Relaxed crystal structures

Na2HfS3 (C2/m), relaxed in r2SCAN+rVV10:
{"group": "C2/m", "cell": {"a": 6.574, "b": 11.396, "c": 6.859, "beta": 108.84}, "sites": [["Na", "2a", 0, 0, 0], ["Na", "2d", 0, 0.5, 0.5], ["Na", "4g", 0, 0.343, 0], ["Hf", "4h", 0, 0.1683, 0.5], ["S", "4i", 0.2142, 0, 0.7217], ["S", "8j", 0.2442, 0.1805, 0.2766]]}

Ru2SeS3 (P21), relaxed in r2SCAN+rVV10:
{"group": "P2_1", "cell": {"a": 5.706, "b": 5.707, "c": 5.709, "beta": 90.72}, "sites": [["Ru", "2a", -0.0001, 0, 0.2594], ["Ru", "2a", 0.4925, 0.5082, 0.2513], ["Se", "2a", 0.1174, 0.8887, 0.8669], ["S", "2a", 0.1157, 0.6207, 0.3682], ["S", "2a", 0.3866, 0.1191, 0.3645], ["S", "2a", 0.3875, 0.3925, 0.8594]]}

Mg2CdS3 (C2/m), relaxed in r2SCAN+rVV10:
{"group": "C2/m", "cell": {"a": 6.461, "b": 11.187, "c": 6.46, "beta": 109.5}, "sites": [["Mg", "2a", 0, 0, 0], ["Mg", "2d", 0, 0.5, 0.5], ["Mg", "4g", 0, 0.3317, 0], ["Cd", "4h", 0, 0.1662, 0.5], ["S", "4i", 0.2604, 0, 0.7565], ["S", "8j", 0.2508, 0.1631, 0.2404]]}
